Relaxed surfaces of Sc5Sn3 (P63/mcm)

Miller indices refer to the conventional cell with roughly a = 8.4 Å, c = 6.1 Å. A slab's termination, or an adsorbate's site, needn't be the most stable one. Unless it was free, the lattice is the bulk crystal's, which may come from another functional.

A (11-22) slab (50 Sc and 30 Sn atoms), relaxed in r2SCAN:
80
Lattice="10.3973 0 0 0 14.5906 0 0 0 26.1969" pbc="T T F"
Sn 7.23 0 7.517
Sn 6.394 4.451 7.823
Sn 6.394 10.14 7.823
Sc 2.05 1.745 7.887
Sc 2.05 12.845 7.887
Sc 8.598 2.522 8.036
Sc 8.598 12.069 8.036
Sc 3.521 4.75 8.121
Sc 3.521 9.84 8.121
Sn 0.591 4.383 8.245
Sn 0.591 10.207 8.245
Sc 6.436 7.295 8.32
Sc 0.721 7.295 8.602
Sn 10.287 0 8.701
Sc 5.358 1.743 8.893
Sc 5.358 12.848 8.893
Sn 3.634 7.295 9.655
Sc 8.807 5.499 9.961
Sc 8.807 9.092 9.961
Sn 3.146 2.886 10.426
Sn 3.146 11.705 10.426
Sc 2.886 0 10.648
Sc 7.839 0 10.639
Sc 0.148 2.406 10.57
Sc 5.329 4.924 10.635
Sc 5.329 9.666 10.635
Sc 0.148 12.185 10.57
Sn 7.578 2.875 10.881
Sn 7.578 11.715 10.881
Sc 1.883 5.538 11.271
Sc 1.883 9.053 11.271
Sn 6.994 7.295 11.374
Sn 0.325 0 12.352
Sc 5.458 1.726 12.486
Sc 5.458 12.864 12.486
Sn 10.106 4.412 12.815
Sn 10.106 10.179 12.815
Sc 9.824 7.295 12.954
Sc 1.946 2.431 13.098
Sc 7.144 4.849 13.098
Sc 7.144 9.741 13.098
Sc 1.946 12.159 13.098
Sc 4.465 7.295 13.243
Sn 4.182 4.412 13.382
Sn 4.182 10.179 13.382
Sc 8.83 1.726 13.711
Sc 8.83 12.864 13.711
Sn 3.567 0 13.845
Sn 7.295 7.295 14.823
Sc 2.009 5.538 14.926
Sc 2.009 9.053 14.926
Sn 6.711 2.875 15.316
Sn 6.711 11.715 15.316
Sc 1.005 0 15.549
Sc 6.45 0 15.558
Sc 3.743 2.406 15.627
Sc 8.96 4.924 15.562
Sc 8.96 9.666 15.562
Sc 3.743 12.185 15.627
Sn 0.746 2.886 15.771
Sn 0.746 11.705 15.771
Sc 5.482 5.499 16.236
Sc 5.482 9.092 16.236
Sn 0.258 7.295 16.542
Sc 8.931 1.743 17.304
Sc 8.931 12.848 17.304
Sn 4.001 0 17.496
Sc 3.17 7.295 17.595
Sc 7.853 7.295 17.877
Sn 3.3 4.383 17.952
Sn 3.3 10.207 17.952
Sc 0.371 4.75 18.076
Sc 0.371 9.84 18.076
Sc 5.691 2.522 18.161
Sc 5.691 12.069 18.161
Sc 1.841 1.745 18.31
Sc 1.841 12.845 18.31
Sn 7.895 4.451 18.373
Sn 7.895 10.14 18.373
Sn 7.059 0 18.68

A (10-10) slab (20 Sc and 12 Sn atoms), relaxed in r2SCAN with the first 12 atoms held:
32
Lattice="6.0944 0 0 0 8.4239 0 0 0 27.7601" pbc="T T F"
Sn 1.524 2.553 11.871
Sn 4.571 5.871 11.871
Sc 0 0 12.314
Sc 3.047 0 12.314
Sc 4.571 3.213 13.015
Sc 1.524 5.211 13.015
Sn 4.571 0.893 14.745
Sc 1.524 2.214 14.745
Sc 4.571 6.21 14.745
Sn 1.524 7.531 14.745
Sc 4.571 3.213 16.476
Sc 1.524 5.211 16.476
Sn 1.524 3.039 7.345
Sn 4.571 5.385 7.345
Sc 4.571 2.512 7.416
Sc 1.524 5.911 7.416
Sc 1.524 1.073 9.35
Sc 4.571 7.351 9.35
Sc 0 4.212 9.834
Sc 3.047 4.212 9.834
Sn 4.571 1.634 10.217
Sn 1.524 6.79 10.217
Sc 0 0 17.257
Sc 3.047 0 17.257
Sn 1.524 2.579 17.548
Sn 4.571 5.845 17.548
Sn 4.571 1.629 19.491
Sn 1.524 6.794 19.491
Sc 0 4.212 19.553
Sc 3.047 4.212 19.553
Sc 1.524 1.2 20.081
Sc 4.571 7.224 20.081

A (21-31) slab (50 Sc and 30 Sn atoms), relaxed in r2SCAN:
80
Lattice="10.3973 0 0 3.7319 14.3387 0 0 0 26.7377" pbc="T T F"
Sn 8.864 13.043 7.539
Sc 6.97 3.144 7.653
Sc 10.583 2.571 7.967
Sc 5.398 8.621 7.961
Sn 8.393 8.573 8.123
Sn 11.594 5.359 8.164
Sn 5.685 5.701 8.288
Sc 2.585 0.08 8.44
Sc 7.936 0.103 8.387
Sn 2.512 9.067 8.408
Sc 10.578 10.823 8.432
Sc 3.422 3.603 8.716
Sc 8.648 5.552 8.672
Sc 3.798 11.87 8.974
Sc 7.122 11.043 9.054
Sn 5.287 1.342 9.151
Sc 10.627 7.618 9.807
Sn 8.616 2.791 10.03
Sc 3.575 6.726 10.121
Sc 8.982 12.993 10.549
Sn 4.871 9.706 10.714
Sn 11.979 12.702 10.673
Sc 10.49 0.696 10.771
Sc 11.419 4.212 10.851
Sc 6.081 4.341 10.871
Sc 7.039 7.802 10.88
Sn 9.293 10.082 11.01
Sn 5.985 13.075 10.961
Sc 12.269 9.792 11.312
Sc 3.483 1.743 11.46
Sc 6.97 0.924 11.66
Sn 8.933 5.786 11.694
Sn 12.168 7.006 12.42
Sc 3.778 11.812 12.56
Sc 7.22 10.923 12.841
Sc 8.769 3.007 12.982
Sn 1.343 2.585 13.229
Sc 3.624 4.93 13.2
Sc 4.632 8.452 13.32
Sn 8.502 13.981 13.304
Sn 5.787 3.022 13.434
Sc 9.656 8.551 13.418
Sn 9.214 0.08 13.509
Sc 10.664 12.073 13.537
Sc 5.52 13.996 13.756
Sc 7.069 6.081 13.897
Sc 10.511 5.191 14.178
Sn 12.518 9.998 14.318
Sn 5.356 11.217 15.043
Sc 3.587 1.74 15.078
Sc 7.074 0.922 15.278
Sc 2.02 7.211 15.425
Sn 4.996 6.921 15.728
Sn 8.304 3.928 15.777
Sc 7.25 9.202 15.857
Sc 8.207 12.662 15.867
Sc 13.267 12.791 15.887
Sc 10.465 1.969 15.967
Sn 9.418 7.297 16.024
Sn 2.31 4.302 16.065
Sc 5.307 4.01 16.189
Sc 10.714 10.277 16.617
Sn 5.673 14.212 16.708
Sc 3.662 9.386 16.931
Sn 5.27 1.322 17.586
Sc 7.167 5.96 17.684
Sc 10.491 5.134 17.764
Sc 10.867 13.4 18.021
Sc 5.641 11.452 18.066
Sc 7.972 2.584 18.298
Sc 3.711 6.18 18.305
Sn 11.777 7.936 18.33
Sc 2.621 2.562 18.351
Sn 8.604 11.302 18.45
Sn 5.896 8.43 18.615
Sn 13.092 11.645 18.574
Sc 10.371 0.093 18.77
Sc 8.89 8.382 18.777
Sc 7.319 13.859 19.084
Sn 5.425 3.961 19.199

A (10-12) slab (40 Sc and 24 Sn atoms), relaxed in r2SCAN:
64
Lattice="8.4239 0 0 0 15.8122 0 0 0 25.5507" pbc="T T F"
Sn 6.876 4.296 7.425
Sn 5.76 12.202 7.425
Sc 8.317 6.717 8.046
Sc 4.319 14.624 8.046
Sc 0.959 3.327 8.253
Sc 3.253 11.233 8.253
Sn 3.31 1.662 8.383
Sn 0.902 9.568 8.383
Sc 6.33 1.861 8.806
Sc 6.306 9.767 8.806
Sc 4.322 4.476 8.891
Sc 8.314 12.382 8.891
Sc 1.054 0.211 9.545
Sc 3.158 8.117 9.545
Sn 5.834 7.033 9.62
Sn 6.801 14.939 9.62
Sn 1.721 5.549 10.058
Sn 2.491 13.455 10.058
Sc 7.417 4.559 10.698
Sc 5.219 12.465 10.698
Sc 4.186 0.093 10.875
Sc 0.026 7.999 10.875
Sc 2.046 2.936 11.418
Sn 5.107 2.942 11.394
Sc 2.166 10.843 11.418
Sn 7.528 10.848 11.394
Sc 4.184 5.776 11.795
Sc 0.028 13.682 11.795
Sc 7.42 1.33 12.065
Sc 5.216 9.236 12.065
Sn 1.664 0.298 12.55
Sn 2.548 8.204 12.55
Sn 6.76 6.749 13.001
Sn 5.876 14.655 13.001
Sc 1.004 5.717 13.486
Sc 3.208 13.623 13.486
Sc 4.24 1.271 13.755
Sc 8.396 9.177 13.755
Sc 6.378 4.11 14.133
Sc 6.258 12.016 14.133
Sn 3.317 4.105 14.157
Sn 0.895 12.011 14.157
Sc 4.238 6.954 14.675
Sc 8.398 14.86 14.675
Sc 1.007 2.487 14.853
Sc 3.205 10.394 14.853
Sn 6.703 1.498 15.493
Sn 5.933 9.404 15.493
Sn 2.589 0.014 15.93
Sn 1.622 7.92 15.93
Sc 7.37 6.836 16.005
Sc 5.265 14.742 16.005
Sc 4.102 2.571 16.66
Sc 2.094 5.186 16.744
Sc 0.11 10.477 16.66
Sc 2.118 13.092 16.744
Sn 5.114 5.385 17.168
Sn 7.522 13.291 17.168
Sc 7.465 3.72 17.298
Sc 5.17 11.626 17.298
Sc 0.107 0.329 17.504
Sc 4.105 8.235 17.504
Sn 1.548 2.751 18.126
Sn 2.664 10.657 18.126

A (21-30) slab (40 Sc and 24 Sn atoms), relaxed in r2SCAN:
64
Lattice="6.0944 0 0 0 22.2875 0 0 0 24.9266" pbc="T T F"
Sn 4.571 0.669 7.54
Sn 4.571 18.461 7.52
Sc 4.571 10.28 7.701
Sn 1.524 11.046 7.926
Sc 3.123 3.18 8.005
Sc 6.019 3.18 8.005
Sc 4.571 15.681 8.053
Sc 4.571 6.161 8.374
Sc 1.524 17.432 8.428
Sn 4.571 12.923 8.632
Sn 1.524 5.544 8.81
Sc 3.094 20.661 8.826
Sc 6.047 20.661 8.826
Sc 1.524 8.428 9.047
Sc 1.524 13.984 8.993
Sn 1.524 0.916 9.066
Sn 4.571 8.555 10.002
Sn 4.571 4.045 10.411
Sc 4.571 17.847 10.412
Sc 4.571 1.195 10.552
Sc 0.007 11.156 10.577
Sc 3.04 11.156 10.577
Sn 1.524 19.044 10.848
Sc 1.524 3.111 11.095
Sc 4.571 14.398 11.081
Sc 3.048 6.374 11.445
Sc 6.093 6.374 11.445
Sn 4.571 20.736 11.444
Sc 1.524 16.316 11.729
Sc 1.524 22.008 11.734
Sn 1.524 8.924 11.948
Sn 1.524 13.442 11.875
Sn 4.571 16.547 12.979
Sn 4.571 12.029 13.052
Sc 4.571 3.464 13.193
Sc 4.571 9.155 13.197
Sn 1.524 4.735 13.482
Sc 0.001 19.098 13.481
Sc 3.046 19.098 13.481
Sc 4.571 0.073 13.831
Sc 1.524 11.074 13.845
Sn 4.571 6.428 14.079
Sc 3.054 14.316 14.35
Sc 6.087 14.316 14.35
Sc 1.524 1.989 14.375
Sc 1.524 7.625 14.515
Sn 1.524 21.426 14.516
Sn 1.524 16.916 14.924
Sn 4.571 2.268 15.86
Sc 4.571 11.487 15.934
Sc 4.571 17.043 15.88
Sc 0.047 4.81 16.101
Sc 3 4.81 16.101
Sn 4.571 19.927 16.116
Sn 1.524 12.548 16.295
Sc 4.571 8.039 16.498
Sc 1.524 19.311 16.552
Sc 0.076 0.004 16.921
Sc 2.971 0.004 16.921
Sc 1.524 9.79 16.873
Sn 4.571 14.425 17
Sc 1.524 15.191 17.225
Sn 1.524 2.515 17.387
Sn 1.524 7.01 17.406

A (10-10) slab (20 Sc and 12 Sn atoms), relaxed in r2SCAN:
32
Lattice="6.0944 0 0 0 8.4239 0 0 0 27.9433" pbc="T T F"
Sn 1.524 2.451 7.403
Sn 4.571 5.973 7.403
Sc 0 0 7.966
Sc 3.047 0 7.966
Sc 4.571 3.223 8.498
Sc 1.524 5.201 8.498
Sn 4.571 0.925 10.341
Sc 1.524 2.235 10.307
Sc 4.571 6.189 10.307
Sn 1.524 7.499 10.341
Sc 4.571 3.208 12.071
Sc 1.524 5.216 12.071
Sc 0 0 12.745
Sc 3.047 0 12.745
Sn 1.524 2.554 13.193
Sn 4.571 5.87 13.193
Sn 4.571 1.658 14.751
Sn 1.524 6.766 14.751
Sc 0 4.212 15.199
Sc 3.047 4.212 15.199
Sc 1.524 1.004 15.872
Sc 4.571 7.42 15.872
Sc 4.571 1.977 17.637
Sn 1.524 3.287 17.603
Sn 4.571 5.137 17.603
Sc 1.524 6.447 17.637
Sc 1.524 0.989 19.446
Sc 4.571 7.435 19.446
Sc 0 4.212 19.978
Sc 3.047 4.212 19.978
Sn 4.571 1.761 20.54
Sn 1.524 6.663 20.54

A (21-32) slab (50 Sc and 30 Sn atoms), relaxed in r2SCAN:
80
Lattice="10.3973 0 0 3.2528 17.6184 0 0 0 24.4412" pbc="T T F"
Sc 5.075 8.061 7.504
Sn 4.836 11.181 7.495
Sc 6.873 17.043 7.582
Sn 2.027 7.713 7.726
Sc 6.572 0.531 7.901
Sn 7.962 7.885 7.886
Sc 6.673 13.398 8.038
Sn 9.024 15.203 8.185
Sc 4.259 2.846 8.35
Sc 9.041 2.924 8.403
Sc 10.217 6.066 8.642
Sc 10.174 9.728 8.618
Sn 12.112 12.006 8.632
Sn 4.564 15.471 8.602
Sc 12.016 14.947 8.729
Sc 6.626 5.307 8.817
Sn 1.436 3.653 9.386
Sn 8.96 0.277 9.491
Sc 1.558 0.688 9.462
Sc 3.38 9.663 9.471
Sc 3.383 5.917 9.726
Sc 6.693 10.478 9.666
Sn 4.511 0.579 10.129
Sc 9.213 12.978 10.126
Sc 4.127 12.994 10.189
Sn 5.52 7.755 10.441
Sc 6.691 2.379 10.705
Sn 11.535 7.989 10.674
Sn 8.576 4.593 10.834
Sc 8.528 7.597 10.809
Sc 6.578 15.427 10.753
Sc 10.037 16.328 10.838
Sc 11.83 10.925 11.426
Sc 10.221 2.127 11.522
Sn 8.886 10.477 11.56
Sn 11.719 13.93 11.565
Sc 3.284 3.097 11.661
Sc 3.164 16.141 11.731
Sn 4.423 10.753 12.042
Sc 11.145 5.524 12.175
Sc 5.758 5.546 12.266
Sn 2.083 0.318 12.4
Sc 6.594 12.548 12.71
Sc 3.222 7.973 12.781
Sn 8.016 0.593 12.882
Sc 6.682 8.943 12.919
Sn 8.437 14.759 12.877
Sc 5.073 0.146 13.016
Sc 8.374 3.474 13.633
Sn 8.327 6.477 13.608
Sc 10.119 12.361 13.603
Sc 10.212 8.691 13.737
Sc 3.181 13.262 13.688
Sn 5.368 3.081 13.767
Sn 0.985 3.315 14.001
Sn 1.995 10.492 14.312
Sc 5.632 15.695 14.253
Sc 10.942 15.711 14.316
Sc 3.123 5.154 14.715
Sc 10.21 0.592 14.776
Sc 3.126 1.407 14.971
Sc 4.947 10.382 14.979
Sn 7.943 10.793 14.951
Sn 5.069 7.418 15.055
Sc 10.277 5.764 15.624
Sc 8.14 13.742 15.712
Sc 6.729 1.342 15.824
Sc 6.686 5.005 15.799
Sn 5.194 13.218 15.839
Sn 8.043 16.683 15.81
Sc 7.862 8.146 16.039
Sc 2.247 8.225 16.091
Sn 11.132 13.486 16.257
Sc 3.086 15.291 16.403
Sc 10.331 10.54 16.54
Sn 8.94 3.185 16.555
Sn 4.478 3.357 16.715
Sc 1.43 3.01 16.937
Sc 2.885 11.646 16.859
Sn 4.923 17.508 16.947

A (31-40) slab (60 Sc and 36 Sn atoms), relaxed in r2SCAN with the first 38 atoms held:
96
Lattice="6.0944 0 0 0 30.3727 0 0 0 27.4184" pbc="T T F"
Sn 4.571 17.275 11.497
Sn 4.571 29.488 11.558
Sc 0 19.859 11.681
Sc 3.047 19.859 11.681
Sc 4.571 23.146 11.771
Sc 1.524 0.397 11.875
Sn 4.571 12.815 11.987
Sc 1.524 25.086 12.251
Sc 4.571 9.959 12.459
Sn 1.524 22.231 12.723
Sc 4.571 4.276 12.835
Sc 1.524 11.899 12.939
Sc 0 15.186 13.029
Sc 3.047 15.186 13.029
Sn 1.524 5.558 13.152
Sn 1.524 17.77 13.213
Sn 4.571 25.452 13.52
Sn 4.571 7.292 13.581
Sc 0 28.036 13.704
Sc 3.047 28.036 13.704
Sc 4.571 0.951 13.795
Sc 1.524 8.574 13.898
Sn 4.571 20.992 14.01
Sc 1.524 2.891 14.275
Sc 4.571 18.137 14.482
Sn 1.524 0.035 14.746
Sc 4.571 12.453 14.858
Sc 1.524 20.076 14.962
Sc 0 23.364 15.053
Sc 3.047 23.364 15.053
Sn 1.524 13.735 15.175
Sn 1.524 25.948 15.237
Sn 4.571 3.257 15.543
Sn 4.571 15.469 15.605
Sc 0 5.841 15.727
Sc 3.047 5.841 15.727
Sc 4.571 9.128 15.818
Sc 1.524 16.751 15.922
Sn 4.571 1.002 7.518
Sc 3.118 3.539 7.773
Sc 6.024 3.539 7.773
Sc 4.571 6.552 7.899
Sn 4.571 26.845 7.896
Sn 1.524 5.998 8.34
Sc 1.524 8.894 8.462
Sc 4.571 24.102 8.668
Sc 4.571 18.609 8.931
Sc 1.524 25.903 8.885
Sc 3.095 29.186 8.968
Sc 6.047 29.186 8.968
Sn 1.524 1.374 9.075
Sn 1.524 19.505 9.052
Sn 4.571 9.153 9.157
Sn 4.571 21.385 9.514
Sc 0.008 11.675 9.7
Sc 3.039 11.675 9.7
Sc 1.524 22.514 9.794
Sc 4.571 14.834 9.894
Sn 4.571 4.629 10.065
Sc 1.524 16.998 10.381
Sc 4.571 1.792 10.468
Sn 1.524 14.128 10.489
Sc 4.571 26.495 10.82
Sc 1.524 3.75 10.879
Sc 0.004 7.045 10.932
Sc 3.044 7.045 10.932
Sn 1.524 27.744 11.121
Sn 1.524 9.61 11.261
Sn 4.571 29.091 16.132
Sc 1.524 11.075 16.27
Sc 4.571 26.222 16.361
Sn 1.524 8.242 16.665
Sc 1.524 28.316 16.814
Sc 4.571 20.702 16.936
Sc 0.005 1.149 17.118
Sc 3.043 1.149 17.118
Sn 1.524 21.852 17.219
Sn 1.524 3.797 17.461
Sn 4.571 11.498 17.652
Sn 4.571 23.712 17.675
Sc 0.047 14.056 17.762
Sc 3 14.056 17.762
Sc 4.571 17.322 17.844
Sc 1.524 24.64 17.813
Sc 1.524 19.135 18.073
Sc 4.571 4.094 18.336
Sn 4.571 6.951 18.299
Sc 1.524 6.33 18.833
Sn 1.524 16.391 18.841
Sc 0.073 9.354 18.954
Sc 2.974 9.354 18.954
Sc 4.571 29.27 19.051
Sn 1.524 11.882 19.221
Sn 1.524 29.697 19.244
Sn 4.571 1.681 19.797
Sc 1.524 2.091 19.871
